Relaxed surfaces of HoNiSb2 (P4/nmm)

Miller indices refer to the conventional cell with roughly a = 4.3 Å, c = 9.3 Å. A slab's termination, or an adsorbate's site, needn't be the most stable one. Unless it was free, the lattice is the bulk crystal's, which may come from another functional.

A (001) slab (2 Ho, 2 Ni and 4 Sb atoms), relaxed in RPBE with the first 4 atoms held:
8
Lattice="4.3998 0 0 0 4.3998 0 0 0 22.2886" pbc="T T F"
Sb 3.3 1.1 6.331
Sb 1.1 3.3 6.331
Ho 1.1 1.1 8.901
Sb 3.3 3.3 9.784
Ni 3.3 1.1 11.213
Ni 1.1 3.3 11.213
Sb 1.1 1.1 12.74
Ho 3.3 3.3 13.037

A (001) slab (2 Ho, 2 Ni and 4 Sb atoms), relaxed in RPBE with the first 4 atoms held:
8
Lattice="4.3998 0 0 0 4.3998 0 0 0 22.2886" pbc="T T F"
Ho 3.3 3.3 6.792
Sb 1.1 1.1 7.104
Ni 3.3 1.1 8.654
Ni 1.1 3.3 8.654
Sb 3.3 3.3 10.113
Ho 1.1 1.1 10.832
Sb 3.3 1.1 13.442
Sb 1.1 3.3 13.442

A (001) slab with C added as an adsorbate (1 C, 4 Ho, 4 Ni and 8 Sb atoms), relaxed in RPBE with the first 8 atoms held:
17
Lattice="4.3998 4.3998 0 -4.3998 4.3998 0 0 0 22.2886" pbc="T T F"
Sb -1.1 1.1 6.331
Sb -3.3 3.3 6.331
Sb 1.1 3.3 6.331
Sb -1.1 5.5 6.331
Ho 1.1 1.1 8.901
Ho 1.1 5.5 8.901
Sb -1.1 3.3 9.784
Sb 3.3 3.3 9.784
Ni -1.1 5.5 10.994
Ni -3.3 3.3 11.229
Ni 1.1 3.3 11.229
Ni -1.1 1.1 11.273
Sb 1.084 1.1 12.687
Sb 1.115 5.5 12.686
Ho -1.1 3.375 13.085
Ho -1.1 7.625 13.085
C -1.1 1.1 13.534

A (001) slab (4 Ho, 4 Ni and 8 Sb atoms), relaxed in RPBE with the first 8 atoms held:
16
Lattice="4.3998 4.3998 0 -4.3998 4.3998 0 0 0 22.2886" pbc="T T F"
Sb -1.1 1.1 6.331
Sb -3.3 3.3 6.331
Sb 1.1 3.3 6.331
Sb -1.1 5.5 6.331
Ho 1.1 1.1 8.901
Ho 1.1 5.5 8.901
Sb -1.1 3.3 9.784
Sb 3.3 3.3 9.784
Ni 1.1 3.301 11.218
Ni -1.099 5.5 11.218
Ni 3.299 5.5 11.218
Ni 1.1 7.699 11.218
Sb 1.1 1.1 12.742
Sb 1.1 5.5 12.744
Ho -1.1 3.3 13.038
Ho 3.3 3.3 13.038

A (001) slab with CH3 added as an adsorbate (1 C, 3 H, 4 Ho, 4 Ni and 8 Sb atoms), relaxed in RPBE with the first 8 atoms held:
20
Lattice="4.3998 4.3998 0 -4.3998 4.3998 0 0 0 22.2886" pbc="T T F"
Sb -1.1 1.1 6.331
Sb -3.3 3.3 6.331
Sb 1.1 3.3 6.331
Sb -1.1 5.5 6.331
Ho 1.1 1.1 8.901
Ho 1.1 5.5 8.901
Sb -1.1 3.3 9.784
Sb 3.3 3.3 9.784
Ni -1.107 1.123 11.16
Ni 1.084 3.249 11.172
Ni -1.096 5.491 11.186
Ni 1.117 7.638 11.172
Sb -3.306 5.454 12.605
Sb 1.103 5.455 12.616
Ho -1.101 3.267 13.04
Ho -1.095 7.66 13.292
C -1.095 7.568 15.681
H 2.441 3.697 16.13
H -1.126 6.539 16.087
H -0.197 8.041 16.126

A (001) slab with CH3 added as an adsorbate (1 C, 3 H, 4 Ho, 4 Ni and 8 Sb atoms), relaxed in RPBE with the first 8 atoms held:
20
Lattice="4.3998 4.3998 0 -4.3998 4.3998 0 0 0 22.2886" pbc="T T F"
Ho -1.1 3.3 6.792
Ho 3.3 3.3 6.792
Sb 1.1 1.1 7.104
Sb 1.1 5.5 7.104
Ni -1.1 1.1 8.654
Ni -3.3 3.3 8.654
Ni 1.1 3.3 8.654
Ni -1.1 5.5 8.654
Sb -1.07 3.3 10.107
Sb 3.263 3.299 10.121
Ho -3.317 5.437 10.818
Ho 1.085 5.563 10.815
Sb -1.12 1.167 13.284
Sb -1.116 5.424 13.278
Sb -3.051 3.297 13.738
Sb 1.469 3.291 13.675
C 1.297 3.27 15.885
H 0.859 2.31 16.179
H 0.651 4.102 16.186
H 2.305 3.385 16.298

A (001) slab (4 Ho, 4 Ni and 8 Sb atoms), relaxed in RPBE with the first 8 atoms held:
16
Lattice="4.3998 4.3998 0 -4.3998 4.3998 0 0 0 22.2886" pbc="T T F"
Sb -1.1 1.1 6.331
Sb -3.3 3.3 6.331
Sb 1.1 3.3 6.331
Sb -1.1 5.5 6.331
Ho 1.1 1.1 8.901
Ho 1.1 5.5 8.901
Sb -1.1 3.3 9.784
Sb 3.3 3.3 9.784
Ni 1.1 3.558 11.203
Ni -0.84 5.499 11.202
Ni 3.042 5.499 11.202
Ni 1.1 7.44 11.201
Sb 1.098 1.098 12.505
Ho -1.1 3.3 12.999
Sb 1.1 5.499 13.011
Ho -1.101 7.697 12.998
